Relaxed structures from a DFT study of F on O's site in amorphous InGaZnO4

They can include metastable forms and reference structures, such as a clean host or a free molecule. Learned potentials proposed many of the starting structures, and made any amorphous part.

A periodic cell (1 F, 24 Ga, 24 In, 95 O and 24 Zn atoms, charge +1), relaxed in r2SCAN:
168
Lattice="12.9229 0 0 0 12.9229 0 0 0 12.9229" pbc="T T T"
O 5.825 0.717 0.09
Ga 11.283 1.992 0.083
O 9.746 2.974 0.143
O 8.526 8.372 0.112
Ga 7.033 5.024 0.191
Ga 12.762 10.791 0.278
O 1.579 4.013 0.647
O 8.873 5.521 0.593
In 3.81 0.45 0.668
O 11.262 9.905 0.752
O 10.915 0.214 0.892
Ga 9.675 7.144 1.019
O 6.471 10.456 1.013
Ga 3.361 4.192 1.192
O 4.696 8.154 1.304
In 6.782 8.406 1.294
O 3.431 11.095 1.293
O 8.112 12.909 1.385
Ga 0.158 0.686 1.698
O 12.138 2.348 1.721
O 6.944 3.826 1.663
O 0.389 11.768 1.664
Ga 1.763 6.959 1.823
O 2.064 0.886 1.931
Zn 6.612 1.089 1.85
In 9.186 3.917 1.97
In 12.842 4.365 1.97
Ga 5.153 11.049 2.09
O 3.212 5.863 2.173
Ga 9.678 12.894 2.27
O 5 12.832 2.486
O 10.376 7.69 2.593
Zn 10.913 9.59 2.638
Zn 2.144 11.793 2.569
O 2.223 8.545 2.668
O 3.657 3.3 2.79
O 0.366 6.287 2.819
O 7.25 7.172 2.82
O 10.963 4.498 2.95
Ga 4.039 8.399 2.972
O 10.292 11.461 3.254
O 9.598 1.506 3.359
O 4.917 9.945 3.513
O 12.723 0.714 3.612
Ga 6.712 3.69 3.558
O 6.521 1.829 3.674
In 2.122 2.169 3.728
Zn 3.829 5.034 3.824
Zn 11.088 6.336 3.797
In 11.46 2.4 3.872
O 0.507 3.452 3.894
O 8.45 4.26 3.906
O 12.28 9.757 4.103
Zn 1.32 9.363 4.188
Zn 5.068 0.596 4.345
O 5.681 4.939 4.338
Ga 6.337 6.674 4.286
O 1.681 11.27 4.304
O 4.593 7.417 4.407
In 12.439 11.871 4.582
Zn 8.169 1.318 4.723
Zn 0.97 6.308 4.747
O 7.998 9.806 4.739
O 3.262 0.981 4.867
Zn 9.207 11.279 4.851
Zn 6.036 10.167 5.053
O 2.72 5.505 5.369
O 10.284 7.581 5.416
O 12.207 5.69 5.469
Zn 9.242 3.98 5.633
O 1.553 8.011 5.581
O 5.088 12.004 5.602
Ga 8.588 8.328 5.652
Zn 11.583 8.964 5.676
O 11.033 2.947 5.871
Zn 12.867 3.9 5.936
O 7.158 7.17 5.851
Zn 3.411 7.365 5.915
O 8.13 12.624 5.88
O 7.784 2.744 5.993
In 2.768 12.207 5.97
O 10.844 11.713 6.052
O 1.715 3.008 6.367
O 0.63 12.757 6.406
Ga 2.852 4.378 6.812
Zn 10.943 6.23 6.83
O 5.948 9.812 6.975
O 2.529 10.402 6.95
Zn 6.46 11.94 6.955
O 4.534 3.78 7.296
Zn 1.25 9.032 7.265
O 12.294 9.574 7.332
O 9.662 4.81 7.419
O 8.687 8.719 7.48
Ga 7.627 2.028 7.598
In 9.412 12.413 7.594
In 0.987 1.574 7.746
O 4.139 7.712 7.696
Zn 4.166 9.861 7.665
In 6.638 8.015 7.843
In 12.355 11.674 7.76
O 2.931 0.598 7.856
O 6.188 0.974 7.923
In 10.813 2.83 8.137
O 12.743 3.539 8.107
O 9.241 1.471 8.23
O 2.275 5.389 8.269
In 4.399 1.989 8.364
O 11.303 7.166 8.432
O 12.015 0.884 8.525
Zn 5.652 4.766 8.542
In 10.396 9.086 8.621
O 6.994 6.069 8.692
O 7.595 11.821 8.654
F 7.422 3.523 8.786
Ga 2.95 7.006 8.921
O 10.527 11.214 8.854
Ga 8.688 5.171 8.965
O 1.421 8.066 9.026
Zn 0.773 4.639 9.281
O 4.185 10.889 9.326
O 0.853 11.698 9.453
Ga 12.669 7.469 9.608
In 2.894 12.51 9.8
Ga 6.422 12.878 9.759
O 6.281 8.649 9.909
O 1.534 1.467 10.05
O 4.753 3.583 9.971
O 9.978 3.822 9.967
O 4.726 0.785 10.109
Zn 8.217 10.747 10.172
O 9.066 9.024 10.31
O 11.906 8.978 10.369
In 12.625 0.413 10.504
O 12.765 5.895 10.544
O 9.026 6.152 10.476
O 3.794 6.499 10.473
Zn 0.431 10.204 10.533
Ga 5.229 10.027 10.551
O 7.361 1.234 10.684
O 1.88 4.301 10.948
Ga 3.711 4.712 10.947
O 6.43 11.387 11.017
In 7.659 7.569 11.077
In 8.829 2.537 11.184
O 10.596 1.129 11.3
In 10.665 5.387 11.541
In 5.628 2.247 11.579
O 12.004 11.626 11.661
O 7.114 3.761 11.774
O 4.052 9.284 11.773
O 9.049 11.239 11.934
O 2.911 12.273 11.907
In 1.749 2.421 11.962
In 10.345 9.188 11.968
Ga 0.837 5.411 12.181
Ga 10.368 12.396 12.181
O 1.198 9.914 12.312
O 0.104 1.304 12.493
O 6.375 6.714 12.546
In 4.101 7.192 12.506
O 10.904 7.208 12.543
Ga 2.913 10.518 12.532
O 3.677 2.401 12.695
O 4.286 4.996 12.688
O 12.169 4.579 12.76
Zn 7.255 11.898 12.84
O 1.801 6.842 12.884

A periodic cell (1 F, 24 Ga, 24 In, 95 O and 24 Zn atoms, charge +1), relaxed in HSE06:
168
Lattice="12.9229 0 0 0 12.9229 0 0 0 12.9229" pbc="T T T"
O 5.801 0.737 0.089
Ga 11.272 1.979 0.089
O 8.519 8.373 0.112
O 9.74 2.96 0.166
Ga 7.045 5.029 0.187
Ga 12.774 10.788 0.255
O 8.877 5.532 0.595
In 3.802 0.454 0.656
O 1.564 4.02 0.651
O 11.286 9.891 0.726
O 10.919 0.204 0.892
Ga 9.683 7.151 1.002
O 6.467 10.443 1.03
Ga 3.339 4.217 1.198
O 4.707 8.126 1.304
In 6.783 8.401 1.298
O 3.43 11.093 1.287
O 8.116 12.919 1.36
O 0.406 11.771 1.625
Ga 0.144 0.675 1.706
O 12.14 2.337 1.717
O 6.962 3.851 1.665
Zn 6.607 1.073 1.844
Ga 1.756 6.955 1.829
O 2.055 0.887 1.929
In 9.193 3.944 1.962
In 12.838 4.348 1.972
Ga 5.141 11.041 2.09
O 3.203 5.867 2.188
Ga 9.672 12.879 2.261
O 4.99 12.824 2.475
O 10.397 7.684 2.57
Zn 10.913 9.599 2.621
Zn 2.138 11.796 2.561
O 2.227 8.534 2.671
O 3.643 3.313 2.782
O 0.37 6.264 2.823
O 7.249 7.205 2.838
O 10.97 4.482 2.945
Ga 4.043 8.384 2.965
O 10.227 11.42 3.219
O 9.609 1.461 3.377
Ga 6.728 3.686 3.549
O 4.915 9.931 3.506
O 12.672 0.676 3.598
O 6.516 1.829 3.665
In 2.137 2.167 3.7
Zn 3.842 5.037 3.833
Zn 11.114 6.335 3.779
In 11.451 2.379 3.865
O 0.504 3.407 3.886
O 8.469 4.225 3.899
O 12.283 9.786 4.103
Zn 1.319 9.369 4.179
Zn 5.053 0.591 4.335
O 5.701 4.941 4.32
Ga 6.339 6.68 4.292
O 1.688 11.281 4.304
O 4.591 7.408 4.405
In 12.47 11.874 4.626
Zn 8.163 1.32 4.72
Zn 0.974 6.306 4.763
O 7.99 9.807 4.771
Zn 9.199 11.284 4.841
O 3.244 0.98 4.862
Zn 6.025 10.161 5.06
O 2.723 5.49 5.382
O 10.29 7.603 5.416
O 12.209 5.682 5.471
Zn 9.249 3.956 5.64
O 1.554 8.016 5.576
O 5.087 12.007 5.604
Ga 8.588 8.328 5.659
Zn 11.577 8.997 5.675
O 11.038 2.931 5.863
Zn 12.854 3.879 5.93
O 7.156 7.178 5.855
Zn 3.409 7.358 5.915
O 8.135 12.624 5.887
O 7.782 2.738 5.996
O 10.851 11.716 6.047
In 2.77 12.212 5.974
O 1.694 3.011 6.406
O 0.633 12.751 6.425
Ga 2.841 4.372 6.83
Zn 10.939 6.242 6.824
O 2.547 10.411 6.937
O 5.946 9.807 6.989
Zn 6.464 11.947 6.955
O 4.514 3.767 7.32
Zn 1.257 9.048 7.258
O 12.303 9.597 7.331
O 9.671 4.808 7.428
O 8.694 8.703 7.489
Ga 7.634 2.024 7.598
In 9.414 12.415 7.581
O 4.116 7.714 7.703
Zn 4.164 9.856 7.689
In 0.987 1.569 7.765
In 6.656 8.023 7.849
In 12.351 11.682 7.776
O 2.932 0.606 7.867
O 6.194 0.983 7.928
In 10.809 2.834 8.15
O 12.726 3.522 8.134
O 9.257 1.471 8.199
O 2.268 5.392 8.279
In 4.406 1.979 8.369
O 11.311 7.189 8.42
O 12.026 0.876 8.541
Zn 5.647 4.758 8.556
In 10.396 9.09 8.622
O 6.991 6.067 8.668
O 7.605 11.841 8.66
F 7.427 3.524 8.774
O 10.515 11.209 8.829
Ga 2.938 7.007 8.927
Ga 8.678 5.175 8.957
O 1.415 8.07 9.023
Zn 0.764 4.642 9.284
O 4.171 10.877 9.353
O 0.86 11.709 9.453
Ga 12.666 7.484 9.603
In 2.901 12.515 9.805
Ga 6.439 12.889 9.771
O 6.299 8.647 9.916
O 4.742 3.586 9.989
O 9.968 3.82 9.982
O 4.738 0.784 10.102
O 1.54 1.465 10.058
Zn 8.231 10.755 10.168
O 9.075 9.026 10.312
O 11.906 8.99 10.362
In 12.637 0.422 10.509
O 12.758 5.91 10.539
O 9.016 6.147 10.47
O 3.774 6.499 10.482
Zn 0.443 10.204 10.519
Ga 5.243 10.026 10.556
O 7.363 1.259 10.683
O 1.865 4.307 10.959
Ga 3.695 4.713 10.957
O 6.444 11.386 11.015
In 7.674 7.574 11.086
In 8.825 2.55 11.213
O 10.586 1.132 11.311
In 10.682 5.406 11.506
In 5.621 2.248 11.578
O 12.016 11.642 11.652
O 7.107 3.752 11.789
O 4.076 9.285 11.787
O 9.073 11.233 11.931
O 2.931 12.269 11.903
In 1.74 2.432 11.96
In 10.347 9.193 11.959
Ga 0.826 5.422 12.187
Ga 10.381 12.398 12.176
O 1.214 9.923 12.292
O 0.094 1.33 12.472
O 6.383 6.708 12.535
In 4.108 7.192 12.502
O 10.883 7.216 12.51
Ga 2.926 10.519 12.524
O 3.656 2.395 12.679
O 4.261 5.007 12.694
O 12.157 4.616 12.765
Zn 7.275 11.863 12.849
O 1.796 6.839 12.895

A periodic cell (1 F, 24 Ga, 24 In, 95 O and 24 Zn atoms, charge -1), relaxed in r2SCAN:
168
Lattice="12.9229 0 0 0 12.9229 0 0 0 12.9229" pbc="T T T"
O 8.563 8.281 0.125
O 5.846 0.75 0.178
Ga 6.932 5.043 0.239
Ga 12.71 10.826 0.31
O 1.626 3.97 0.63
O 8.797 5.435 0.64
O 10.743 0.199 0.723
In 3.827 0.442 0.69
O 11.23 9.883 0.765
O 6.375 10.426 0.942
Ga 3.379 4.153 1.189
Ga 9.566 7.057 1.171
In 6.739 8.401 1.165
O 4.66 8.126 1.257
O 3.385 11.053 1.322
O 12.111 2.334 1.584
O 7.962 12.738 1.581
Ga 0.196 0.76 1.669
O 6.878 3.802 1.664
O 0.329 11.835 1.68
Ga 1.773 6.941 1.768
O 2.072 0.93 1.917
In 9.143 3.723 1.914
In 12.846 4.362 1.856
Zn 6.577 1.051 2.002
O 3.226 5.854 2.139
Ga 5.123 11.013 2.098
Ga 9.611 0.073 2.207
O 4.931 12.775 2.522
O 2.217 8.518 2.63
Zn 2.146 11.871 2.58
O 0.358 6.295 2.748
O 7.215 7.107 2.672
O 10.277 7.722 2.696
Zn 10.87 9.614 2.659
O 3.642 3.331 2.837
O 10.94 4.551 2.759
O 9.618 1.819 2.863
Ga 4.03 8.362 2.935
O 10.3 11.666 3.306
O 4.935 9.876 3.511
O 12.727 0.803 3.595
Ga 6.782 3.605 3.635
O 6.392 1.853 3.726
In 11.398 2.464 3.737
Zn 11.168 6.337 3.689
In 2.093 2.216 3.804
O 0.445 3.498 3.782
Zn 3.894 5.073 3.795
O 8.47 4.311 3.868
O 12.265 9.795 4.038
Zn 1.275 9.348 4.128
Ga 6.421 6.722 4.232
O 4.615 7.308 4.319
O 1.662 11.245 4.268
Zn 5.09 0.613 4.409
O 5.77 4.927 4.499
In 12.429 11.915 4.488
Zn 0.989 6.322 4.673
O 3.215 0.866 4.765
O 7.993 9.978 4.787
Zn 9.142 11.545 4.883
Zn 6.025 10.236 5.061
O 2.717 5.48 5.317
O 12.182 5.739 5.355
O 10.294 7.84 5.486
O 1.643 7.988 5.487
Zn 9.136 3.984 5.635
O 5.105 11.986 5.624
Ga 8.589 8.513 5.724
Zn 11.399 9.393 5.721
O 10.955 2.945 5.754
Zn 12.815 3.925 5.804
O 7.199 7.277 5.8
Zn 3.477 7.312 5.88
In 2.786 12.153 5.94
O 10.902 11.473 6.042
O 1.656 2.93 6.107
O 7.368 3.28 6.172
O 8.187 12.68 6.176
O 0.643 12.729 6.337
Ga 6.036 4.534 6.575
Ga 2.828 4.243 6.674
Zn 10.947 6.399 6.703
Zn 7.67 1.591 6.917
O 4.457 3.404 6.852
O 2.513 10.368 6.922
O 5.932 9.801 7
Zn 6.478 11.842 7.061
Zn 1.27 8.941 7.176
O 9.764 4.91 7.311
O 12.359 9.527 7.401
In 1.037 1.55 7.632
O 8.643 8.812 7.57
O 4.174 7.705 7.667
Zn 4.135 9.838 7.684
In 12.456 11.625 7.73
O 2.949 0.597 7.834
In 9.441 12.374 7.834
In 10.887 2.784 7.948
O 12.837 3.503 7.928
In 6.612 7.987 7.882
O 6.213 0.78 7.966
O 2.39 5.195 8.206
O 9.249 1.513 8.271
In 4.534 1.939 8.319
O 12.078 0.855 8.433
O 11.254 7.137 8.43
In 10.421 9.082 8.667
Ga 3.002 6.857 8.822
O 7.666 11.715 8.824
O 1.461 7.899 8.866
O 10.695 11.194 8.925
Ga 9.086 5.21 8.998
F 7.812 3.684 9.05
O 7.261 6.296 9.068
Zn 0.799 4.557 9.213
O 4.125 10.884 9.322
Ga 12.705 7.398 9.52
O 0.892 11.662 9.472
O 10.308 3.789 9.821
Zn 6.322 4.783 9.829
In 2.916 12.557 9.814
Ga 6.458 12.889 9.764
O 4.784 3.566 9.903
O 6.39 8.823 9.965
O 4.738 0.828 10.15
O 1.545 1.444 10.051
Zn 8.028 10.519 10.307
In 12.65 0.363 10.44
O 0.004 5.861 10.437
O 3.825 6.435 10.418
O 9.176 8.939 10.398
O 11.985 8.852 10.421
In 9.039 2.279 10.481
O 9.255 6.054 10.619
Ga 5.164 10.071 10.583
Zn 0.387 10.203 10.57
O 7.374 1.218 10.795
O 1.907 4.218 10.908
Ga 3.703 4.644 10.915
In 7.724 7.452 10.973
O 10.634 0.972 11.114
O 6.289 11.457 11.079
In 5.657 2.227 11.641
O 6.854 4.008 11.63
O 11.993 11.558 11.637
O 3.969 9.264 11.744
In 10.493 5.074 11.907
O 8.88 11.258 11.938
O 2.924 12.269 11.933
In 1.735 2.384 11.979
In 10.478 8.872 12.036
Ga 10.308 12.267 12.045
Ga 0.87 5.418 12.063
O 0.08 1.235 12.439
In 4.065 7.177 12.448
O 1.153 9.927 12.37
O 6.359 6.75 12.489
Ga 2.874 10.511 12.557
O 3.685 2.391 12.708
O 9.811 3.081 12.686
O 12.305 4.501 12.677
O 4.266 4.99 12.663
O 1.818 6.827 12.828
O 10.943 6.98 12.811
Ga 11.22 1.907 12.885
Zn 7.2 11.949 12.867

A periodic cell (1 F, 24 Ga, 24 In, 95 O and 24 Zn atoms, charge -1), relaxed in HSE06:
168
Lattice="12.9229 0 0 0 12.9229 0 0 0 12.9229" pbc="T T T"
O 8.559 8.283 0.135
O 5.826 0.772 0.166
Ga 6.952 5.031 0.243
Ga 12.71 10.831 0.288
O 1.617 3.962 0.632
O 10.734 0.194 0.711
In 3.82 0.449 0.677
O 8.807 5.438 0.664
O 11.236 9.882 0.74
O 6.37 10.416 0.949
Ga 3.359 4.168 1.193
Ga 9.554 7.072 1.189
In 6.737 8.398 1.165
O 4.67 8.095 1.258
O 3.379 11.042 1.315
O 12.12 2.318 1.577
O 0.338 11.841 1.645
O 7.957 12.758 1.567
Ga 0.192 0.754 1.689
O 6.913 3.804 1.675
Ga 1.772 6.931 1.775
O 2.066 0.929 1.923
In 9.149 3.715 1.925
In 12.854 4.335 1.853
Zn 6.568 1.065 1.984
Ga 5.111 11.011 2.089
Ga 9.606 0.069 2.193
O 3.22 5.851 2.151
O 4.917 12.774 2.496
O 2.223 8.503 2.634
Zn 10.869 9.633 2.649
Zn 2.139 11.867 2.566
O 7.235 7.16 2.698
O 10.307 7.72 2.696
O 3.628 3.335 2.829
O 10.957 4.522 2.752
O 0.369 6.265 2.752
O 9.633 1.811 2.851
Ga 4.035 8.354 2.929
O 10.267 11.648 3.282
O 4.928 9.875 3.498
O 12.675 0.773 3.588
Zn 11.218 6.315 3.647
O 6.377 1.855 3.713
In 11.394 2.454 3.737
Ga 6.806 3.597 3.67
In 2.111 2.22 3.794
O 0.445 3.454 3.775
Zn 3.916 5.07 3.799
O 8.497 4.29 3.875
O 12.271 9.815 4.036
Zn 1.281 9.353 4.124
Ga 6.429 6.727 4.239
O 4.626 7.32 4.32
O 1.662 11.255 4.264
Zn 5.077 0.605 4.389
O 5.788 4.939 4.464
In 12.444 11.912 4.513
Zn 1.003 6.323 4.69
O 3.203 0.868 4.769
O 7.981 9.99 4.813
Zn 9.138 11.547 4.872
Zn 6.007 10.226 5.063
O 2.73 5.469 5.321
O 12.19 5.739 5.355
O 10.284 7.88 5.513
O 1.654 7.994 5.488
O 5.098 11.983 5.618
Zn 9.127 3.983 5.659
Ga 8.581 8.532 5.745
Zn 11.408 9.412 5.723
O 10.963 2.936 5.756
Zn 12.813 3.915 5.8
O 7.196 7.299 5.806
Zn 3.489 7.302 5.882
In 2.786 12.155 5.936
O 10.91 11.492 6.03
O 1.653 2.936 6.12
O 7.353 3.273 6.153
O 8.185 12.674 6.178
O 0.646 12.725 6.346
Ga 6.044 4.559 6.639
Ga 2.839 4.237 6.681
Zn 10.939 6.416 6.692
Zn 7.657 1.585 6.902
O 4.448 3.38 6.868
O 2.536 10.377 6.904
O 5.929 9.794 7.013
Zn 6.471 11.84 7.058
Zn 1.282 8.959 7.174
O 9.762 4.93 7.316
O 12.375 9.557 7.398
In 1.044 1.545 7.626
O 8.636 8.82 7.592
O 4.164 7.709 7.678
Zn 4.134 9.836 7.708
In 12.447 11.638 7.735
O 2.944 0.601 7.843
In 9.418 12.359 7.826
In 10.904 2.764 7.937
O 12.84 3.484 7.94
In 6.619 7.985 7.892
O 6.209 0.774 7.968
O 9.265 1.496 8.249
O 2.39 5.201 8.201
In 4.534 1.928 8.318
O 12.095 0.855 8.438
O 11.274 7.169 8.415
In 10.415 9.08 8.674
Ga 2.999 6.856 8.826
O 7.663 11.72 8.832
O 1.467 7.906 8.859
O 10.678 11.186 8.892
F 7.8 3.691 9.043
Ga 9.095 5.183 9.011
O 7.269 6.318 9.102
Zn 0.802 4.562 9.207
O 4.096 10.87 9.353
Ga 12.713 7.415 9.511
O 0.885 11.678 9.467
O 10.295 3.75 9.79
Zn 6.309 4.788 9.826
In 2.914 12.565 9.821
Ga 6.457 12.891 9.768
O 4.766 3.567 9.912
O 6.409 8.837 9.984
O 4.738 0.829 10.138
O 1.555 1.438 10.06
Zn 8.015 10.504 10.309
In 12.659 0.377 10.439
In 9.053 2.233 10.424
O 0.029 5.883 10.421
O 3.81 6.431 10.428
O 9.188 8.925 10.413
O 11.985 8.857 10.422
O 9.262 6.019 10.632
Ga 5.163 10.071 10.594
Zn 0.383 10.214 10.561
O 7.365 1.242 10.774
O 1.896 4.22 10.916
Ga 3.69 4.641 10.925
In 7.737 7.439 10.977
O 10.628 0.967 11.107
O 6.279 11.464 11.078
In 5.646 2.231 11.63
O 6.815 4.013 11.64
O 11.997 11.575 11.624
O 3.981 9.259 11.761
O 8.874 11.277 11.918
O 2.941 12.264 11.933
In 1.726 2.394 11.975
In 10.468 5.07 11.962
In 10.488 8.848 12.036
Ga 10.311 12.265 12.034
Ga 0.862 5.436 12.053
O 0.066 1.265 12.407
In 4.068 7.17 12.45
O 1.157 9.941 12.353
O 6.377 6.739 12.495
Ga 2.877 10.51 12.551
O 3.666 2.383 12.69
O 9.831 3.091 12.707
O 12.305 4.542 12.688
O 4.24 4.996 12.669
O 1.819 6.822 12.84
O 10.922 6.981 12.822
Ga 11.216 1.898 12.886
Zn 7.203 11.936 12.872

A periodic cell (24 Ga, 24 In, 96 O and 24 Zn atoms), relaxed in r2SCAN:
168
Lattice="12.9229 0 0 0 12.9229 0 0 0 12.9229" pbc="T T T"
O 5.622 0.794 0.143
Ga 6.719 4.815 0.166
O 12.255 5.627 0.18
O 8.438 8.402 0.252
Ga 12.76 10.643 0.253
In 3.629 0.492 0.633
O 1.532 4.186 0.619
O 11.641 9.249 0.633
Ga 9.468 6.89 0.738
O 10.843 0.366 0.836
O 8.318 5.495 0.882
Ga 3.327 4.045 1.149
O 8.016 0.337 1.163
O 6.515 10.626 1.152
O 3.343 10.955 1.337
O 12.209 2.49 1.418
O 5.3 7.776 1.378
Ga 0.02 0.675 1.478
O 6.782 3.559 1.664
O 0.187 11.66 1.699
Zn 6.481 1.388 1.805
Ga 2.017 6.918 1.787
O 1.932 0.809 1.876
In 9.103 3.797 1.851
In 12.778 4.546 1.936
In 7.137 8.794 1.873
Ga 5.058 11.105 2.123
Ga 9.493 0.314 2.179
O 3.384 5.757 2.175
O 10.373 7.181 2.247
Zn 11.944 8.223 2.27
O 4.75 12.841 2.487
O 2.538 8.488 2.616
Zn 2.095 11.832 2.559
O 0.459 6.545 2.712
O 3.548 3.21 2.799
O 9.526 2.005 2.925
O 10.897 4.449 2.896
Ga 4.327 8.214 2.882
O 10.098 11.97 3.313
O 12.662 0.712 3.426
O 5.177 9.791 3.416
O 7.588 7.604 3.525
O 6.365 1.785 3.687
In 1.978 2.053 3.7
In 11.447 2.401 3.656
O 12.427 9.381 3.727
O 0.461 3.477 3.781
Ga 6.88 3.491 3.792
O 8.406 4.537 3.835
Zn 3.863 4.879 3.839
In 12.185 11.607 3.818
Zn 10.567 6.12 3.855
Zn 1.486 9.326 4.097
O 1.53 11.249 4.253
Zn 5.049 0.568 4.355
O 4.707 7.25 4.398
Ga 6.445 6.625 4.554
Zn 0.913 6.372 4.688
O 3.188 0.879 4.804
O 5.786 4.824 4.762
O 8.018 10.029 4.764
Zn 9.261 11.526 5.017
Zn 6.084 10.301 5.071
O 10.238 7.588 5.214
O 2.718 5.449 5.314
Zn 9.3 3.864 5.411
O 12.2 5.654 5.386
Ga 8.527 8.373 5.419
O 1.673 7.983 5.489
Zn 11.499 9.146 5.45
O 11.165 11.141 5.642
O 5.259 12.011 5.603
O 10.986 2.841 5.722
Zn 12.819 3.857 5.808
O 7.472 3.066 5.85
Zn 3.466 7.281 5.883
In 2.638 12.215 5.975
O 7.23 7.099 6.153
O 1.616 2.934 6.263
O 8.473 12.676 6.409
O 0.667 12.883 6.483
Ga 6.179 4.138 6.588
Ga 2.768 4.271 6.719
Zn 11.003 6.353 6.708
Zn 7.727 1.521 6.891
O 2.563 10.372 6.883
O 4.477 3.518 6.959
O 9.75 4.812 7.125
O 6.006 9.862 7.069
Zn 6.642 11.86 7.053
Zn 1.317 8.937 7.19
O 8.857 8.885 7.275
O 12.347 9.373 7.25
In 12.397 11.536 7.428
O 4.096 7.688 7.669
Zn 4.174 9.798 7.69
In 0.938 1.575 7.79
O 2.961 0.627 7.867
O 6.228 0.82 7.95
In 10.778 2.872 7.971
In 6.982 8.245 8.011
O 12.713 3.526 8.054
O 6.928 4.386 8.249
In 4.517 1.939 8.345
O 2.338 5.197 8.258
In 9.551 12.721 8.259
O 11.739 0.851 8.431
O 9.046 1.837 8.448
O 11.196 7.065 8.439
Ga 8.65 5.126 8.542
In 10.479 9.097 8.537
O 10.781 11.187 8.76
Ga 2.994 6.847 8.876
O 1.439 7.896 8.914
O 7.743 11.794 8.916
Zn 0.768 4.524 9.324
O 7.771 6.571 9.271
O 4.035 10.77 9.391
O 0.789 11.68 9.396
Ga 12.664 7.391 9.495
O 9.709 4.191 9.838
In 2.836 12.518 9.784
Ga 6.452 12.91 9.754
O 1.377 1.423 9.966
O 4.77 3.551 10.001
O 6.476 8.872 10.027
O 4.702 0.758 10.107
Zn 6.333 4.984 10.08
O 11.956 8.88 10.334
O 9.175 9.047 10.271
In 12.484 0.279 10.396
O 3.908 6.41 10.435
Zn 0.423 10.165 10.444
Zn 8.021 10.598 10.407
O 12.841 5.891 10.517
Ga 5.188 10.071 10.61
O 7.338 1.151 10.863
In 8.823 2.523 10.859
O 1.921 4.39 10.968
Ga 3.717 4.645 11.011
O 6.303 11.474 11.118
O 10.472 0.976 11.158
In 7.904 7.554 11.151
O 12.261 3.224 11.394
In 11.001 4.969 11.489
In 5.507 2.166 11.555
O 7.033 3.743 11.563
O 11.788 11.394 11.729
O 9.943 6.799 11.832
In 1.375 2.518 11.879
O 6.365 6.32 11.856
O 4.169 9.243 11.913
In 10.406 9.247 11.921
O 2.979 12.201 11.884
O 9.014 11.115 12.101
Ga 0.968 5.613 12.21
O 1.229 9.926 12.211
Ga 10.253 12.395 12.254
O 0.159 0.89 12.452
In 4.402 7.175 12.465
Ga 2.933 10.469 12.533
O 3.395 2.429 12.635
Ga 11.361 2.128 12.672
O 9.833 3.283 12.689
O 4.496 4.84 12.756
O 2.17 6.916 12.848
Zn 7.113 12.073 12.861
